Relaxed structures: Fd-3m LaMg2(111) on Fm-3m Al(111)

4 cells of LaMg2(111) on 19 of Al(111), with [1-10] along [2-53]; the film is strained by −1.0% and −1.0% in the plane and +0.8% along its normal. The learned potential PET-MAD placed the film on the substrate, for up to three pairs of terminations. DFT then relaxed up to 6 Å on each side of the interface, with the rest of the substrate held and the rest of the film rigid, and the same atoms of each slab alone.

The interface (114 Al, 24 La and 48 Mg atoms), relaxed in r2SCAN+rVV10:
186
Lattice="-1.4063 -12.1793 0 9.8444 -7.3076 0 0 0 40.32" pbc="T T F"
Al 5.624 -16.248 6.762
Al 8.436 -16.248 6.762
Al 1.405 -13.812 6.762
Al 4.217 -13.812 6.762
Al 7.03 -13.812 6.762
Al -0.002 -11.376 6.762
Al 2.811 -11.376 6.762
Al 5.624 -11.376 6.762
Al 8.436 -11.376 6.762
Al 1.405 -8.941 6.762
Al 4.217 -8.941 6.762
Al 7.03 -8.941 6.762
Al -0.002 -6.505 6.762
Al 2.811 -6.505 6.762
Al 5.624 -6.505 6.762
Al 8.436 -6.505 6.762
Al 1.405 -4.069 6.762
Al 4.217 -4.069 6.762
Al -0.002 -1.633 6.762
Al 8.44 -17.867 9.08
Al 4.221 -15.431 9.08
Al 7.033 -15.431 9.08
Al 0.002 -12.995 9.08
Al 2.814 -12.995 9.08
Al 5.627 -12.995 9.08
Al 8.44 -12.995 9.08
Al 1.408 -10.559 9.08
Al 4.221 -10.559 9.08
Al 7.033 -10.559 9.08
Al 0.002 -8.124 9.08
Al 2.814 -8.124 9.08
Al 5.627 -8.124 9.08
Al 8.44 -8.124 9.08
Al 1.408 -5.688 9.08
Al 4.221 -5.688 9.08
Al 7.033 -5.688 9.08
Al 0.002 -3.252 9.08
Al 2.814 -3.252 9.08
Al 7.032 -17.051 11.377
Al 2.813 -14.615 11.377
Al 5.625 -14.615 11.377
Al 8.438 -14.615 11.377
Al 1.406 -12.179 11.377
Al 4.219 -12.179 11.377
Al 7.032 -12.179 11.377
Al 0 -9.744 11.377
Al 2.813 -9.743 11.377
Al 5.625 -9.743 11.377
Al 8.438 -9.743 11.377
Al 1.406 -7.308 11.377
Al 4.219 -7.308 11.377
Al 7.032 -7.308 11.377
Al 0 -4.872 11.377
Al 2.813 -4.872 11.377
Al 5.625 -4.872 11.377
Al 1.406 -2.436 11.377
Al 0 0 11.377
Al 5.625 -16.239 13.673
Al 8.438 -16.239 13.673
Al 1.406 -13.803 13.673
Al 4.219 -13.803 13.673
Al 7.032 -13.803 13.673
Al 0 -11.367 13.673
Al 2.813 -11.367 13.673
Al 5.625 -11.367 13.673
Al 8.438 -11.367 13.673
Al 1.406 -8.931 13.673
Al 4.219 -8.931 13.673
Al 7.032 -8.931 13.673
Al 0 -6.496 13.673
Al 2.813 -6.496 13.673
Al 5.625 -6.496 13.673
Al 8.438 -6.496 13.673
Al 1.406 -4.06 13.673
Al 4.219 -4.06 13.673
Al 0 -1.624 13.673
Al 7.011 -5.6 15.848
Al 5.53 -8.177 15.854
Al 8.508 -8.18 15.854
Al 8.408 -17.86 15.987
Al 4.158 -15.415 15.976
Al 7.021 -15.418 16.019
Al 0.029 -12.975 15.97
Al 5.607 -12.996 15.986
Al 1.387 -10.576 15.988
Al 4.213 -10.626 15.97
Al 7.038 -10.565 15.974
Al 2.771 -8.127 16.006
Al 4.205 -5.71 15.975
Al 0.001 -3.281 16.013
Al 2.808 -3.258 15.984
Al 2.801 -13.004 16.132
Al 8.443 -13.003 16.053
Al -0.029 -8.114 16.06
Al 1.382 -5.713 16.052
Al 7.018 -7.308 17.753
Al 5.53 -14.684 18.197
Al 2.898 -9.785 18.176
Al 5.727 -9.712 18.22
Al 9.732 -7.236 18.232
Al 5.58 -4.996 18.232
Al 1.368 -2.346 18.199
Al 7.108 -12.079 18.279
Al -0.162 -9.733 18.316
Al 2.846 -5.014 18.286
Al 6.853 -17.097 18.394
Al 8.461 -9.595 18.378
Al 4.321 -7.433 18.384
Al 2.764 -14.684 18.503
Al 8.361 -14.613 18.517
Al 4.28 -12.177 18.523
Al 1.347 -12.137 18.517
Al 1.425 -7.377 18.521
Al 0.023 -4.815 18.522
La 7.036 -7.318 20.583
La 6.291 -13.475 20.877
La 1.53 -9.774 20.873
La 2.082 -3.587 20.876
Mg 7.898 -16.623 20.968
Mg 2.814 -12.993 21.003
Mg 8.382 -10.68 20.979
Mg 3.439 -6.764 20.976
La 4.337 -16.12 21.21
La -0.67 -12.695 21.221
La 4.784 -10.1 21.213
La -0.001 -6.488 21.399
Mg 6.707 -18.058 23.554
Mg 7.712 -8.927 23.572
Mg 5.275 -7.06 23.565
Mg 7.061 -15.051 23.683
Mg 1.765 -14.365 23.689
Mg 4.543 -13.194 23.692
Mg 7.375 -11.946 23.657
Mg 2.135 -11.379 23.703
Mg -0.349 -9.536 23.65
Mg 2.497 -8.262 23.674
Mg 2.834 -5.258 23.665
Mg 0.304 -3.42 23.681
La 4.231 -16.227 25.511
La -0.724 -12.56 25.518
La 4.925 -10.113 25.516
La 0.005 -6.461 25.521
Mg 6.328 -13.365 26.188
Mg 1.406 -9.711 26.188
Mg 7.031 -7.276 26.188
Mg 2.109 -3.622 26.188
La 7.737 -16.616 26.808
La 2.815 -12.962 26.808
La 8.44 -10.527 26.808
La 3.518 -6.873 26.808
Mg 5.275 -14.79 28.732
Mg 8.085 -13.572 28.737
Mg 5.627 -11.743 28.74
Mg 0.353 -11.136 28.732
Mg 3.162 -9.918 28.737
Mg 5.979 -8.7 28.732
Mg 0.705 -8.09 28.74
Mg 8.788 -7.482 28.737
Mg 6.33 -5.654 28.74
Mg 1.056 -5.046 28.732
Mg 3.865 -3.829 28.737
Mg 1.408 -2 28.74
La 7.73 -16.614 30.677
La 2.808 -12.96 30.677
La 8.433 -10.524 30.677
La 3.511 -6.87 30.677
Mg 4.217 -16.21 31.231
Mg -0.705 -12.556 31.231
Mg 4.92 -10.121 31.231
Mg -0.002 -6.467 31.231
La 6.323 -13.373 31.877
La 1.401 -9.719 31.877
La 7.026 -7.283 31.877
La 2.104 -3.629 31.877
Mg 8.431 -18.252 33.7
Mg 5.964 -16.412 33.702
Mg 8.794 -15.193 33.7
Mg 3.509 -14.598 33.7
Mg 1.042 -12.758 33.702
Mg 9.134 -12.162 33.7
Mg 3.872 -11.539 33.7
Mg 6.667 -10.322 33.702
Mg 9.498 -9.103 33.7
Mg 4.212 -8.509 33.7
Mg 1.745 -6.668 33.702
Mg 4.575 -5.449 33.7

The strained slab of Fd-3m LaMg2(111) alone (24 La and 48 Mg atoms), relaxed in r2SCAN+rVV10:
72
Lattice="-1.4063 -12.1793 0 9.8444 -7.3076 0 0 0 26.88" pbc="T T F"
La 6.345 -13.38 6.874
La 1.423 -9.726 6.874
La 7.048 -7.29 6.874
La 2.126 -3.637 6.874
Mg 7.759 -16.644 7.26
Mg 2.837 -12.99 7.26
Mg 8.462 -10.555 7.26
Mg 3.54 -6.901 7.26
La 4.249 -16.252 7.992
La -0.674 -12.598 7.992
La 4.952 -10.162 7.992
La 0.03 -6.509 7.992
Mg 6.705 -18.062 9.867
Mg 7.053 -15.014 9.871
Mg 1.783 -14.408 9.867
Mg 4.592 -13.192 9.868
Mg 7.408 -11.972 9.867
Mg 2.131 -11.36 9.871
Mg -0.33 -9.538 9.868
Mg 7.756 -8.924 9.871
Mg 2.486 -8.319 9.867
Mg 5.295 -7.102 9.868
Mg 2.834 -5.27 9.871
Mg 0.373 -3.449 9.868
La 4.233 -16.213 11.845
La -0.689 -12.559 11.845
La 4.936 -10.124 11.845
La 0.014 -6.47 11.845
Mg 6.351 -13.385 12.421
Mg 1.428 -9.731 12.421
Mg 7.054 -7.295 12.421
Mg 2.132 -3.641 12.421
La 7.76 -16.636 13.041
La 2.837 -12.982 13.041
La 8.463 -10.546 13.041
La 3.54 -6.892 13.041
Mg 5.298 -14.809 14.966
Mg 8.107 -13.592 14.971
Mg 5.65 -11.763 14.974
Mg 0.376 -11.155 14.966
Mg 3.185 -9.938 14.971
Mg 6.001 -8.72 14.966
Mg 0.728 -8.109 14.974
Mg 8.81 -7.502 14.971
Mg 6.353 -5.673 14.974
Mg 1.079 -5.066 14.966
Mg 3.888 -3.848 14.971
Mg 1.431 -2.02 14.974
La 7.753 -16.633 16.911
La 2.83 -12.979 16.911
La 8.456 -10.544 16.911
La 3.533 -6.89 16.911
Mg 4.24 -16.23 17.465
Mg -0.682 -12.576 17.465
Mg 4.943 -10.14 17.465
Mg 0.021 -6.487 17.465
La 6.345 -13.392 18.111
La 1.423 -9.739 18.111
La 7.049 -7.303 18.111
La 2.126 -3.649 18.111
Mg 8.453 -18.272 19.934
Mg 5.987 -16.431 19.936
Mg 8.817 -15.213 19.933
Mg 3.531 -14.618 19.934
Mg 1.064 -12.777 19.936
Mg 9.157 -12.182 19.934
Mg 3.895 -11.559 19.933
Mg 6.69 -10.341 19.936
Mg 9.52 -9.123 19.933
Mg 4.234 -8.528 19.934
Mg 1.768 -6.688 19.936
Mg 4.598 -5.469 19.933

The interface (114 Al, 24 La and 48 Mg atoms), relaxed in r2SCAN+rVV10:
186
Lattice="-1.4063 -12.1793 0 9.8444 -7.3076 0 0 0 40.32" pbc="T T F"
Al 5.624 -16.248 6.741
Al 8.436 -16.248 6.741
Al 1.405 -13.812 6.741
Al 4.217 -13.812 6.741
Al 7.03 -13.812 6.741
Al -0.002 -11.376 6.741
Al 2.811 -11.376 6.741
Al 5.624 -11.376 6.741
Al 8.436 -11.376 6.741
Al 1.405 -8.941 6.741
Al 4.217 -8.941 6.741
Al 7.03 -8.941 6.741
Al -0.002 -6.505 6.741
Al 2.811 -6.505 6.741
Al 5.624 -6.505 6.741
Al 8.436 -6.505 6.741
Al 1.405 -4.069 6.741
Al 4.217 -4.069 6.741
Al -0.002 -1.633 6.741
Al 8.44 -17.867 9.06
Al 4.221 -15.431 9.06
Al 7.033 -15.431 9.06
Al 0.002 -12.995 9.06
Al 2.814 -12.995 9.06
Al 5.627 -12.995 9.06
Al 8.44 -12.995 9.06
Al 1.408 -10.559 9.06
Al 4.221 -10.559 9.06
Al 7.033 -10.559 9.06
Al 0.002 -8.124 9.06
Al 2.814 -8.124 9.06
Al 5.627 -8.124 9.06
Al 8.44 -8.124 9.06
Al 1.408 -5.688 9.06
Al 4.221 -5.688 9.06
Al 7.033 -5.688 9.06
Al 0.002 -3.252 9.06
Al 2.814 -3.252 9.06
Al 7.032 -17.051 11.356
Al 2.813 -14.615 11.356
Al 5.625 -14.615 11.356
Al 8.438 -14.615 11.356
Al 1.406 -12.179 11.356
Al 4.219 -12.179 11.356
Al 7.032 -12.179 11.356
Al 0 -9.744 11.356
Al 2.813 -9.743 11.356
Al 5.625 -9.743 11.356
Al 8.438 -9.743 11.356
Al 1.406 -7.308 11.356
Al 4.219 -7.308 11.356
Al 7.032 -7.308 11.356
Al 0 -4.872 11.356
Al 2.813 -4.872 11.356
Al 5.625 -4.872 11.356
Al 1.406 -2.436 11.356
Al 0 0 11.356
Al 5.625 -16.239 13.653
Al 8.438 -16.239 13.653
Al 1.406 -13.803 13.653
Al 4.219 -13.803 13.653
Al 7.032 -13.803 13.653
Al 0 -11.367 13.653
Al 2.813 -11.367 13.653
Al 5.625 -11.367 13.653
Al 8.438 -11.367 13.653
Al 1.406 -8.931 13.653
Al 4.219 -8.931 13.653
Al 7.032 -8.931 13.653
Al 0 -6.496 13.653
Al 2.813 -6.496 13.653
Al 5.625 -6.496 13.653
Al 8.438 -6.496 13.653
Al 1.406 -4.06 13.653
Al 4.219 -4.06 13.653
Al 0 -1.624 13.653
Al 4.227 -15.446 15.925
Al 2.8 -12.982 15.945
Al 7.016 -10.568 15.886
Al 4.189 -5.719 15.927
Al 2.786 -3.238 15.922
Al 8.441 -17.853 15.968
Al 7.013 -15.422 15.972
Al -0.037 -13.021 15.971
Al 5.587 -13.019 15.973
Al 8.44 -13.006 15.952
Al 1.36 -10.559 15.972
Al 4.193 -10.591 15.951
Al -0.006 -8.166 15.976
Al 2.818 -8.142 15.957
Al 5.608 -8.103 15.965
Al 8.407 -8.108 15.952
Al 1.373 -5.709 15.958
Al 7.031 -5.711 15.952
Al 0.008 -3.281 15.967
Al 2.875 -14.623 18.121
Al 6.949 -12.169 18.138
Al 8.436 -9.81 18.119
Al 5.65 -9.7 18.119
Al 5.565 -4.937 18.133
Al 2.757 -4.806 18.144
Al 7.023 -16.989 18.227
Al 8.502 -14.584 18.249
Al 1.334 -12.213 18.221
Al 2.789 -9.846 18.24
Al 1.45 -7.357 18.22
Al 9.759 -7.271 18.247
Al 5.61 -14.606 18.509
Al 4.207 -12.218 18.522
Al 4.221 -7.326 18.477
Al 6.985 -7.295 18.533
Al 0.002 -4.858 18.531
Al 1.368 -2.451 18.514
Al -0.008 -9.769 19.3
Mg 7.146 -18.29 20.746
Mg 4.671 -16.41 20.721
Mg 7.43 -15.355 20.744
Mg 2.025 -14.606 20.709
Mg -0.264 -12.701 20.742
Mg 7.823 -12.194 20.729
Mg 2.415 -11.497 20.743
Mg 5.261 -10.455 20.716
Mg 8.04 -9.09 20.722
Mg 2.706 -8.526 20.735
Mg 0.309 -6.799 20.743
Mg 3.191 -5.61 20.72
La 0.721 -3.667 22.341
La 4.914 -13.408 22.361
La 5.646 -7.319 22.385
La 0.004 -9.752 22.664
Mg 8.434 -13.837 23.198
Mg 3.542 -10.167 23.195
Mg 9.17 -7.765 23.199
Mg 4.234 -4.095 23.151
La 6.322 -16.698 23.811
La 1.441 -13.052 23.808
La 7.05 -10.601 23.758
La 2.133 -6.927 23.806
Mg 3.883 -14.859 25.702
Mg 6.699 -13.643 25.699
Mg 4.235 -11.815 25.694
Mg -1.039 -11.205 25.702
Mg 1.777 -9.99 25.699
Mg 4.587 -8.769 25.702
Mg -0.687 -8.162 25.694
Mg 7.403 -7.554 25.699
Mg 4.938 -5.726 25.694
Mg -0.336 -5.115 25.702
Mg 2.48 -3.9 25.699
Mg 0.016 -2.072 25.694
La 6.347 -16.689 27.622
La 1.425 -13.035 27.622
La 7.051 -10.599 27.622
La 2.128 -6.945 27.622
Mg 4.941 -13.436 28.247
Mg 0.019 -9.783 28.247
Mg 5.644 -7.347 28.247
Mg 0.722 -3.693 28.247
La 8.454 -13.845 28.867
La 3.531 -10.191 28.867
La 9.157 -7.755 28.867
La 4.235 -4.101 28.867
Mg 8.102 -16.892 30.775
Mg 5.638 -15.065 30.776
Mg 3.18 -13.238 30.775
Mg 5.993 -12.019 30.78
Mg 0.716 -11.411 30.776
Mg 8.805 -10.802 30.775
Mg 6.341 -8.975 30.776
Mg 1.071 -8.366 30.78
Mg 3.883 -7.149 30.775
Mg 6.697 -5.93 30.78
Mg 1.419 -5.321 30.776
Mg 1.774 -2.276 30.78
La 8.453 -13.845 32.648
La 3.53 -10.191 32.648
La 9.156 -7.755 32.648
La 4.234 -4.101 32.648
Mg 6.347 -16.69 33.409
Mg 1.425 -13.036 33.409
Mg 7.05 -10.601 33.409
Mg 2.128 -6.947 33.409
La 4.938 -13.448 33.732
La 0.016 -9.795 33.732
La 5.642 -7.359 33.732
La 0.719 -3.705 33.732

The strained slab of Fd-3m LaMg2(111) alone (24 La and 48 Mg atoms), relaxed in r2SCAN+rVV10:
72
Lattice="-1.4063 -12.1793 0 9.8444 -7.3076 0 0 0 26.88" pbc="T T F"
Mg 7.043 -18.307 6.833
Mg 4.543 -16.455 6.83
Mg 7.402 -15.218 6.83
Mg 2.12 -14.653 6.834
Mg -0.379 -12.801 6.83
Mg 7.746 -12.218 6.833
Mg 2.479 -11.564 6.83
Mg 5.247 -10.365 6.83
Mg 8.105 -9.128 6.83
Mg 2.824 -8.564 6.833
Mg 0.324 -6.712 6.83
Mg 3.182 -5.474 6.83
La 4.917 -13.399 8.802
La -0.005 -9.745 8.802
La 5.62 -7.309 8.802
La 0.698 -3.655 8.802
Mg 8.439 -13.816 9.366
Mg 3.517 -10.162 9.366
Mg 9.142 -7.726 9.366
Mg 4.22 -4.073 9.366
La 6.332 -16.665 9.816
La 1.41 -13.011 9.816
La 7.035 -10.575 9.816
La 2.113 -6.921 9.816
Mg 3.871 -14.837 11.911
Mg 6.687 -13.621 11.908
Mg 4.223 -11.793 11.903
Mg -1.051 -11.183 11.911
Mg 1.765 -9.968 11.908
Mg 4.574 -8.747 11.911
Mg -0.7 -8.14 11.903
Mg 7.39 -7.532 11.908
Mg 4.926 -5.704 11.903
Mg -0.348 -5.093 11.911
Mg 2.468 -3.878 11.908
Mg 0.003 -2.05 11.903
La 6.335 -16.666 13.831
La 1.413 -13.013 13.831
La 7.038 -10.577 13.831
La 2.116 -6.923 13.831
Mg 4.928 -13.414 14.457
Mg 0.006 -9.761 14.457
Mg 5.632 -7.325 14.457
Mg 0.709 -3.671 14.457
La 8.441 -13.823 15.076
La 3.519 -10.169 15.076
La 9.145 -7.733 15.076
La 4.222 -4.079 15.076
Mg 8.09 -16.87 16.984
Mg 5.625 -15.043 16.985
Mg 3.167 -13.216 16.984
Mg 5.981 -11.997 16.989
Mg 0.703 -11.389 16.985
Mg 8.793 -10.78 16.984
Mg 6.329 -8.953 16.985
Mg 1.059 -8.343 16.989
Mg 3.871 -7.127 16.984
Mg 6.684 -5.907 16.989
Mg 1.406 -5.299 16.985
Mg 1.762 -2.254 16.989
La 8.44 -13.823 18.857
La 3.518 -10.169 18.857
La 9.143 -7.733 18.857
La 4.221 -4.079 18.857
Mg 6.335 -16.668 19.619
Mg 1.412 -13.014 19.619
Mg 7.038 -10.578 19.619
Mg 2.116 -6.925 19.619
La 4.926 -13.426 19.941
La 0.004 -9.773 19.941
La 5.629 -7.337 19.941
La 0.707 -3.683 19.941
